Relaxed structures from a DFT study of Si on Cu's site at the 1/2⟨110⟩ 60° dislocation in Cu (Fm-3m)

They can include metastable forms and reference structures, such as a clean host or a free molecule. Learned potentials proposed many of the starting structures, and made any amorphous part.

The defect in the dipole's cell (Cu629Si), relaxed in PBEsol with the first 420 atoms held:
630
Lattice="38.3183 0 -0.6299 1.134 24.7042 0.6525 0 0 7.559" pbc="T T T"
Cu 18.339 0.992 -0.262
Cu 37.302 9.267 -0.253
Cu 19.851 2.97 -0.183
Cu 34.447 11.239 -0.177
Cu 31.819 0.883 -0.057
Cu 24.316 2.868 -0.147
Cu 28.772 2.868 -0.083
Cu 25.798 4.902 -0.086
Cu 21.376 4.965 -0.121
Cu 16.905 5.121 -0.135
Cu 22.924 6.986 -0.073
Cu 27.272 6.958 -0.053
Cu 31.613 7.018 -0.056
Cu 18.603 7.118 -0.092
Cu 35.933 7.139 -0.117
Cu 33.022 9.123 -0.106
Cu 36.321 1.027 0.007
Cu 33.232 2.956 -0.027
Cu 37.722 3.107 0.033
Cu 30.205 4.933 -0.049
Cu 34.618 5.036 -0.019
Cu 1.882 7.311 0.271
Cu 36.044 23.65 0.636
Cu 2.519 1.179 0.718
Cu 0.779 5.183 0.729
Cu 37.773 19.651 0.664
Cu 39.147 21.733 0.676
Cu 3.948 3.23 0.837
Cu 36.519 17.538 0.844
Cu 7.054 1.239 0.867
Cu 38.01 13.446 0.908
Cu 16.083 1.089 0.986
Cu 11.574 1.232 0.953
Cu 8.514 3.272 1.002
Cu 5.376 5.264 1.049
Cu 36.582 11.314 0.997
Cu 22.087 2.905 1.091
Cu 26.544 2.857 1.143
Cu 17.604 3.058 1.067
Cu 13.071 3.241 1.051
Cu 19.151 5.034 1.129
Cu 14.624 5.216 1.125
Cu 9.965 5.306 1.124
Cu 38.073 7.225 1.056
Cu 35.164 9.186 1.094
Cu 34.068 0.947 1.237
Cu 31.001 2.902 1.207
Cu 23.59 4.921 1.154
Cu 28.002 4.907 1.194
Cu 32.408 4.977 1.225
Cu 20.756 7.04 1.176
Cu 25.098 6.959 1.198
Cu 29.444 6.98 1.209
Cu 33.777 7.071 1.185
Cu 16.478 7.215 1.163
Cu 8.213 7.37 1.197
Cu 12.332 7.409 1.169
Cu 18.027 9.23 1.212
Cu 13.807 9.441 1.219
Cu 9.595 9.493 1.25
Cu 35.471 3.026 1.258
Cu 36.843 5.107 1.274
Cu 5.38 9.435 1.33
Cu 6.79 11.538 1.327
Cu 15.279 11.455 1.26
Cu 11.032 11.574 1.276
Cu 8.23 13.638 1.325
Cu 12.496 13.624 1.302
Cu 9.696 15.72 1.333
Cu 13.987 15.659 1.337
Cu 6.839 17.767 1.347
Cu 3.883 19.775 1.335
Cu 2.234 23.81 1.326
Cu 4.005 7.338 1.35
Cu 2.533 11.462 1.442
Cu 3.964 13.57 1.393
Cu 1.111 15.571 1.445
Cu 5.401 15.675 1.358
Cu 2.503 17.683 1.365
Cu 15.524 17.684 1.382
Cu 11.186 17.778 1.36
Cu 8.288 19.837 1.367
Cu 12.703 19.811 1.406
Cu 5.296 21.849 1.355
Cu 9.753 21.882 1.421
Cu 6.732 23.905 1.412
Cu 1.119 9.351 1.524
Cu 14.21 21.822 1.469
Cu 15.713 23.815 1.548
Cu 11.227 23.913 1.505
Cu 0.26 1.11 1.93
Cu 36.899 21.653 1.904
Cu 38.3 23.733 1.927
Cu 1.669 3.186 1.986
Cu 38.663 17.619 2.031
Cu 4.785 1.219 2.052
Cu 9.318 1.248 2.18
Cu 13.827 1.177 2.232
Cu 6.231 3.251 2.2
Cu 3.078 5.236 2.17
Cu 38.716 11.397 2.162
Cu 37.29 15.494 2.156
Cu 18.339 0.992 2.257
Cu 19.851 2.97 2.336
Cu 15.343 3.156 2.32
Cu 10.794 3.279 2.294
Cu 37.302 9.267 2.267
Cu 34.447 11.239 2.343
Cu 35.876 13.363 2.262
Cu 24.316 2.868 2.373
Cu 28.772 2.868 2.437
Cu 25.798 4.902 2.434
Cu 21.376 4.965 2.399
Cu 16.905 5.121 2.384
Cu 7.662 5.286 2.365
Cu 12.299 5.29 2.387
Cu 22.924 6.986 2.447
Cu 18.603 7.118 2.427
Cu 35.933 7.139 2.403
Cu 14.389 7.326 2.424
Cu 10.282 7.41 2.438
Cu 33.022 9.123 2.414
Cu 31.819 0.883 2.463
Cu 36.321 1.027 2.526
Cu 33.232 2.956 2.492
Cu 30.205 4.933 2.47
Cu 34.618 5.036 2.501
Cu 27.272 6.958 2.466
Cu 31.613 7.018 2.463
Cu 6.117 7.343 2.503
Cu 15.915 9.339 2.473
Cu 7.49 9.461 2.54
Cu 11.7 9.499 2.49
Cu 17.398 11.351 2.517
Cu 13.156 11.537 2.525
Cu 37.722 3.107 2.552
Cu 4.665 11.505 2.634
Cu 8.911 11.566 2.556
Cu 6.098 13.609 2.611
Cu 10.362 13.648 2.569
Cu 14.627 13.561 2.56
Cu 7.548 15.706 2.6
Cu 11.843 15.705 2.593
Cu 4.669 17.732 2.61
Cu 13.359 17.744 2.632
Cu 9.011 17.784 2.611
Cu 1.675 19.72 2.579
Cu 6.086 19.815 2.609
Cu 10.493 19.836 2.647
Cu 3.066 21.799 2.589
Cu 7.524 21.876 2.647
Cu 4.482 23.87 2.623
Cu 3.256 9.406 2.669
Cu 1.828 13.517 2.715
Cu 3.254 15.63 2.651
Cu 14.919 19.76 2.68
Cu 16.449 21.751 2.742
Cu 11.98 21.866 2.709
Cu 8.982 23.918 2.724
Cu 1.882 7.311 2.79
Cu 17.964 23.725 2.821
Cu 13.468 23.881 2.791
Cu 2.519 1.179 3.238
Cu 0.779 5.183 3.249
Cu 37.773 19.651 3.183
Cu 39.147 21.733 3.195
Cu 36.044 23.65 3.156
Cu 7.054 1.239 3.387
Cu 3.948 3.23 3.357
Cu 38.01 13.446 3.427
Cu 36.519 17.538 3.364
Cu 16.083 1.089 3.505
Cu 11.574 1.232 3.472
Cu 8.514 3.272 3.521
Cu 36.582 11.314 3.517
Cu 22.087 2.905 3.61
Cu 17.604 3.058 3.587
Cu 13.071 3.241 3.571
Cu 19.151 5.034 3.649
Cu 14.624 5.216 3.644
Cu 5.376 5.264 3.569
Cu 9.965 5.306 3.644
Cu 38.073 7.225 3.576
Cu 35.164 9.186 3.614
Cu 26.544 2.857 3.662
Cu 31.001 2.902 3.727
Cu 23.59 4.921 3.674
Cu 28.002 4.907 3.713
Cu 32.408 4.977 3.744
Cu 20.756 7.04 3.696
Cu 25.098 6.959 3.718
Cu 29.444 6.98 3.729
Cu 33.777 7.071 3.705
Cu 16.478 7.215 3.683
Cu 8.213 7.37 3.717
Cu 12.332 7.409 3.689
Cu 18.027 9.23 3.732
Cu 13.807 9.441 3.739
Cu 34.068 0.947 3.757
Cu 35.471 3.026 3.777
Cu 36.843 5.107 3.793
Cu 5.38 9.435 3.849
Cu 9.595 9.493 3.769
Cu 6.79 11.538 3.847
Cu 15.279 11.455 3.779
Cu 11.032 11.574 3.796
Cu 8.23 13.638 3.844
Cu 12.496 13.624 3.822
Cu 2.234 23.81 3.846
Cu 4.005 7.338 3.87
Cu 3.964 13.57 3.913
Cu 5.401 15.675 3.878
Cu 9.696 15.72 3.853
Cu 13.987 15.659 3.857
Cu 2.503 17.683 3.885
Cu 15.524 17.684 3.902
Cu 6.839 17.767 3.866
Cu 11.186 17.778 3.88
Cu 3.883 19.775 3.854
Cu 8.288 19.837 3.887
Cu 12.703 19.811 3.925
Cu 5.296 21.849 3.875
Cu 9.753 21.882 3.941
Cu 6.732 23.905 3.932
Cu 1.119 9.351 4.043
Cu 2.533 11.462 3.961
Cu 1.111 15.571 3.965
Cu 14.21 21.822 3.989
Cu 11.227 23.913 4.024
Cu 15.713 23.815 4.068
Cu 0.26 1.11 4.449
Cu 36.899 21.653 4.424
Cu 38.3 23.733 4.447
Cu 1.669 3.186 4.505
Cu 38.663 17.619 4.55
Cu 4.785 1.219 4.571
Cu 9.318 1.248 4.7
Cu 6.231 3.251 4.719
Cu 3.078 5.236 4.69
Cu 38.716 11.397 4.681
Cu 37.29 15.494 4.676
Cu 18.339 0.992 4.777
Cu 13.827 1.177 4.751
Cu 15.343 3.156 4.84
Cu 10.794 3.279 4.814
Cu 37.302 9.267 4.786
Cu 35.876 13.363 4.781
Cu 24.316 2.868 4.892
Cu 19.851 2.97 4.856
Cu 21.376 4.965 4.919
Cu 16.905 5.121 4.904
Cu 7.662 5.286 4.885
Cu 12.299 5.29 4.907
Cu 18.603 7.118 4.947
Cu 35.933 7.139 4.922
Cu 14.389 7.326 4.943
Cu 33.022 9.123 4.934
Cu 34.447 11.239 4.862
Cu 31.819 0.883 4.982
Cu 36.321 1.027 5.046
Cu 28.772 2.868 4.956
Cu 33.232 2.956 5.012
Cu 25.798 4.902 4.953
Cu 30.205 4.933 4.99
Cu 34.618 5.036 5.02
Cu 22.924 6.986 4.966
Cu 27.272 6.958 4.986
Cu 31.613 7.018 4.983
Cu 6.117 7.343 5.022
Cu 10.282 7.41 4.958
Cu 15.915 9.339 4.992
Cu 11.7 9.499 5.01
Cu 17.398 11.351 5.037
Cu 13.156 11.537 5.045
Cu 37.722 3.107 5.072
Cu 7.49 9.461 5.06
Cu 8.911 11.566 5.076
Cu 6.098 13.609 5.131
Cu 10.362 13.648 5.089
Cu 14.627 13.561 5.08
Cu 7.548 15.706 5.12
Cu 11.843 15.705 5.113
Cu 4.669 17.732 5.129
Cu 9.011 17.784 5.13
Cu 1.675 19.72 5.099
Cu 6.086 19.815 5.129
Cu 3.066 21.799 5.109
Cu 4.482 23.87 5.142
Cu 3.256 9.406 5.188
Cu 4.665 11.505 5.153
Cu 1.828 13.517 5.234
Cu 3.254 15.63 5.17
Cu 13.359 17.744 5.151
Cu 10.493 19.836 5.167
Cu 14.919 19.76 5.199
Cu 7.524 21.876 5.167
Cu 11.98 21.866 5.229
Cu 8.982 23.918 5.244
Cu 1.882 7.311 5.31
Cu 16.449 21.751 5.262
Cu 17.964 23.725 5.341
Cu 13.468 23.881 5.311
Cu 37.773 19.651 5.703
Cu 39.147 21.733 5.715
Cu 36.044 23.65 5.675
Cu 2.519 1.179 5.758
Cu 0.779 5.183 5.768
Cu 7.054 1.239 5.907
Cu 3.948 3.23 5.877
Cu 38.01 13.446 5.947
Cu 36.519 17.538 5.883
Cu 16.083 1.089 6.025
Cu 11.574 1.232 5.992
Cu 8.514 3.272 6.041
Cu 36.582 11.314 6.036
Cu 22.087 2.905 6.13
Cu 17.604 3.058 6.107
Cu 13.071 3.241 6.09
Cu 5.376 5.264 6.088
Cu 38.073 7.225 6.096
Cu 35.164 9.186 6.133
Cu 26.544 2.857 6.182
Cu 31.001 2.902 6.247
Cu 23.59 4.921 6.194
Cu 28.002 4.907 6.233
Cu 19.151 5.034 6.168
Cu 14.624 5.216 6.164
Cu 9.965 5.306 6.164
Cu 20.756 7.04 6.215
Cu 25.098 6.959 6.237
Cu 29.444 6.98 6.249
Cu 33.777 7.071 6.224
Cu 16.478 7.215 6.202
Cu 8.213 7.37 6.236
Cu 12.332 7.409 6.209
Cu 34.068 0.947 6.277
Cu 35.471 3.026 6.297
Cu 32.408 4.977 6.264
Cu 36.843 5.107 6.313
Cu 18.027 9.23 6.251
Cu 13.807 9.441 6.258
Cu 9.595 9.493 6.289
Cu 15.279 11.455 6.299
Cu 11.032 11.574 6.316
Cu 12.496 13.624 6.342
Cu 4.005 7.338 6.389
Cu 5.38 9.435 6.369
Cu 6.79 11.538 6.367
Cu 3.964 13.57 6.433
Cu 8.23 13.638 6.364
Cu 5.401 15.675 6.397
Cu 9.696 15.72 6.373
Cu 13.987 15.659 6.377
Cu 2.503 17.683 6.404
Cu 15.524 17.684 6.422
Cu 6.839 17.767 6.386
Cu 11.186 17.778 6.4
Cu 3.883 19.775 6.374
Cu 8.288 19.837 6.406
Cu 12.703 19.811 6.445
Cu 5.296 21.849 6.395
Cu 2.234 23.81 6.365
Cu 2.533 11.462 6.481
Cu 1.111 15.571 6.484
Cu 14.21 21.822 6.509
Cu 9.753 21.882 6.461
Cu 6.732 23.905 6.452
Cu 11.227 23.913 6.544
Cu 1.119 9.351 6.563
Cu 15.713 23.815 6.588
Cu 36.899 21.653 6.944
Cu 0.26 1.11 6.969
Cu 1.669 3.186 7.025
Cu 38.3 23.733 6.966
Cu 4.785 1.219 7.091
Cu 38.663 17.619 7.07
Cu 9.318 1.248 7.22
Cu 6.231 3.251 7.239
Cu 3.078 5.236 7.209
Cu 38.716 11.397 7.201
Cu 37.29 15.494 7.196
Cu 13.827 1.177 7.271
Cu 10.794 3.279 7.334
Cu 35.876 13.363 7.301
Cu 15.343 3.156 7.359
Cu 7.662 5.286 7.405
Cu 12.299 5.29 7.426
Cu 6.117 7.343 7.542
Cu 14.389 7.326 7.463
Cu 10.282 7.41 7.478
Cu 15.915 9.339 7.512
Cu 11.7 9.499 7.53
Cu 7.49 9.461 7.58
Cu 17.398 11.351 7.556
Cu 13.156 11.537 7.565
Cu 8.911 11.566 7.595
Cu 10.362 13.648 7.61
Cu 14.627 13.561 7.599
Cu 7.548 15.706 7.64
Cu 11.843 15.705 7.633
Cu 4.669 17.732 7.649
Cu 1.675 19.72 7.619
Cu 6.086 19.815 7.648
Cu 3.066 21.799 7.628
Cu 3.256 9.406 7.708
Cu 4.665 11.505 7.673
Cu 6.098 13.609 7.651
Cu 3.254 15.63 7.69
Cu 13.359 17.744 7.671
Cu 9.011 17.784 7.651
Cu 10.493 19.836 7.686
Cu 14.919 19.76 7.72
Cu 7.524 21.876 7.688
Cu 11.98 21.866 7.75
Cu 4.482 23.87 7.662
Cu 1.828 13.517 7.754
Cu 16.449 21.751 7.781
Cu 8.982 23.918 7.763
Cu 13.468 23.881 7.83
Cu 17.964 23.725 7.86
Cu 22.832 0.849 -0.229
Cu 27.319 0.823 -0.158
Cu 30.176 11.138 -0.065
Cu 31.608 13.244 -0.093
Cu 24.433 9.028 -0.037
Cu 28.73 9.039 -0.048
Cu 20.152 9.137 -0.045
Cu 25.912 11.088 -0.018
Cu 21.646 11.163 -0.005
Cu 23.117 13.196 0.029
Cu 27.362 13.176 -0.007
Cu 28.792 15.278 0.002
Cu 30.154 17.4 0.032
Cu 24.572 15.243 0.059
Si 25.975 17.33 0.111
Cu 21.873 17.391 0.13
Cu 23.994 19.46 0.168
Cu 28.673 19.472 0.201
Cu 25.513 21.458 0.267
Cu 22.475 23.549 0.328
Cu 33.24 19.515 0.435
Cu 30.083 21.5 0.378
Cu 26.986 23.492 0.386
Cu 31.523 23.531 0.525
Cu 34.638 21.572 0.59
Cu 20.589 0.907 1.011
Cu 35.155 15.408 1.003
Cu 25.074 0.823 1.06
Cu 32.311 11.181 1.149
Cu 33.741 13.292 1.094
Cu 29.569 0.841 1.156
Cu 26.582 9.02 1.221
Cu 22.289 9.068 1.22
Cu 30.877 9.074 1.191
Cu 28.044 11.106 1.225
Cu 29.483 13.207 1.218
Cu 30.895 15.311 1.211
Cu 32.267 17.404 1.167
Cu 23.778 11.108 1.251
Cu 19.518 11.246 1.256
Cu 25.241 13.166 1.273
Cu 20.992 13.262 1.295
Cu 16.752 13.47 1.3
Cu 22.461 15.28 1.334
Cu 26.674 15.259 1.294
Cu 18.243 15.486 1.344
Cu 28.038 17.384 1.34
Cu 23.94 17.324 1.372
Cu 19.791 17.499 1.392
Cu 26.346 19.421 1.427
Cu 21.686 19.505 1.429
Cu 17.146 19.687 1.428
Cu 30.939 19.482 1.532
Cu 23.233 21.489 1.508
Cu 18.698 21.66 1.491
Cu 27.791 21.465 1.564
Cu 24.729 23.501 1.61
Cu 20.219 23.63 1.573
Cu 29.25 23.503 1.704
Cu 32.362 21.518 1.75
Cu 35.528 19.576 1.855
Cu 33.786 23.576 1.852
Cu 34.392 17.447 2.241
Cu 22.833 0.847 2.291
Cu 27.319 0.822 2.362
Cu 31.608 13.244 2.427
Cu 33.02 15.345 2.382
Cu 24.434 9.029 2.483
Cu 28.73 9.04 2.471
Cu 20.152 9.137 2.475
Cu 25.912 11.09 2.5
Cu 30.176 11.138 2.455
Cu 21.645 11.16 2.515
Cu 23.115 13.188 2.549
Cu 27.361 13.182 2.51
Cu 28.78 15.287 2.522
Cu 30.144 17.4 2.548
Cu 18.872 13.365 2.558
Cu 24.563 15.224 2.587
Cu 20.353 15.377 2.6
Cu 16.121 15.584 2.602
Cu 25.974 17.329 2.635
Cu 21.879 17.392 2.643
Cu 17.674 17.601 2.65
Cu 24.01 19.442 2.689
Cu 28.654 19.46 2.721
Cu 19.397 19.597 2.69
Cu 25.512 21.452 2.785
Cu 20.96 21.563 2.757
Cu 22.474 23.549 2.847
Cu 30.078 21.494 2.898
Cu 26.985 23.49 2.905
Cu 33.24 19.514 2.955
Cu 31.521 23.529 3.044
Cu 34.638 21.572 3.109
Cu 20.589 0.907 3.531
Cu 35.156 15.408 3.523
Cu 25.073 0.821 3.579
Cu 33.741 13.293 3.613
Cu 29.569 0.841 3.676
Cu 26.582 9.021 3.74
Cu 22.289 9.068 3.74
Cu 30.877 9.074 3.71
Cu 28.043 11.109 3.743
Cu 32.311 11.181 3.669
Cu 29.482 13.209 3.737
Cu 30.891 15.312 3.729
Cu 32.261 17.403 3.684
Cu 23.778 11.106 3.772
Cu 19.519 11.247 3.776
Cu 25.243 13.157 3.793
Cu 20.992 13.263 3.814
Cu 16.752 13.47 3.82
Cu 26.676 15.248 3.819
Cu 22.456 15.282 3.853
Cu 18.243 15.487 3.864
Cu 23.923 17.321 3.9
Cu 28.05 17.377 3.87
Cu 19.798 17.5 3.912
Cu 21.682 19.504 3.949
Cu 17.147 19.687 3.948
Cu 26.354 19.433 3.951
Cu 23.231 21.488 4.025
Cu 18.698 21.659 4.01
Cu 30.937 19.482 4.051
Cu 27.794 21.47 4.085
Cu 24.73 23.495 4.131
Cu 20.219 23.63 4.093
Cu 29.251 23.504 4.224
Cu 32.362 21.517 4.269
Cu 35.528 19.576 4.375
Cu 33.785 23.576 4.372
Cu 22.832 0.848 4.809
Cu 34.389 17.447 4.758
Cu 27.318 0.822 4.882
Cu 31.609 13.243 4.946
Cu 33.02 15.345 4.9
Cu 24.434 9.029 5.002
Cu 28.73 9.04 4.99
Cu 20.152 9.137 4.994
Cu 25.912 11.09 5.023
Cu 30.176 11.137 4.974
Cu 21.645 11.16 5.035
Cu 27.362 13.178 5.033
Cu 28.781 15.286 5.044
Cu 23.115 13.189 5.067
Cu 18.872 13.365 5.078
Cu 24.564 15.227 5.089
Cu 20.354 15.378 5.121
Cu 16.121 15.584 5.122
Cu 25.973 17.329 5.148
Cu 30.146 17.401 5.077
Cu 21.88 17.393 5.173
Cu 17.675 17.601 5.169
Cu 24.006 19.445 5.2
Cu 28.654 19.46 5.238
Cu 19.398 19.597 5.211
Cu 25.514 21.448 5.31
Cu 20.96 21.563 5.277
Cu 30.077 21.494 5.417
Cu 22.474 23.549 5.367
Cu 26.984 23.489 5.426
Cu 33.24 19.515 5.475
Cu 34.639 21.572 5.629
Cu 31.521 23.529 5.564
Cu 35.156 15.408 6.043
Cu 25.074 0.823 6.099
Cu 20.589 0.907 6.05
Cu 33.741 13.293 6.133
Cu 29.568 0.84 6.195
Cu 30.877 9.074 6.23
Cu 32.311 11.181 6.188
Cu 30.896 15.311 6.246
Cu 32.267 17.403 6.203
Cu 26.582 9.02 6.26
Cu 22.289 9.068 6.259
Cu 23.778 11.108 6.292
Cu 28.044 11.105 6.264
Cu 19.518 11.247 6.295
Cu 25.241 13.164 6.315
Cu 29.483 13.206 6.256
Cu 20.992 13.263 6.334
Cu 16.752 13.47 6.339
Cu 26.677 15.249 6.338
Cu 22.461 15.282 6.372
Cu 18.243 15.486 6.383
Cu 23.941 17.33 6.43
Cu 28.038 17.383 6.398
Cu 19.792 17.499 6.431
Cu 26.345 19.41 6.48
Cu 21.686 19.505 6.469
Cu 17.147 19.687 6.468
Cu 23.232 21.491 6.543
Cu 18.698 21.66 6.53
Cu 30.94 19.483 6.569
Cu 27.787 21.463 6.604
Cu 24.73 23.501 6.649
Cu 20.219 23.63 6.612
Cu 29.247 23.502 6.743
Cu 32.364 21.519 6.789
Cu 35.528 19.576 6.895
Cu 33.786 23.577 6.891
Cu 34.391 17.447 7.28
Cu 33.02 15.345 7.421
Cu 18.872 13.365 7.597
Cu 20.353 15.376 7.64
Cu 16.121 15.583 7.641
Cu 17.672 17.601 7.688
Cu 19.398 19.597 7.73
Cu 20.96 21.564 7.796
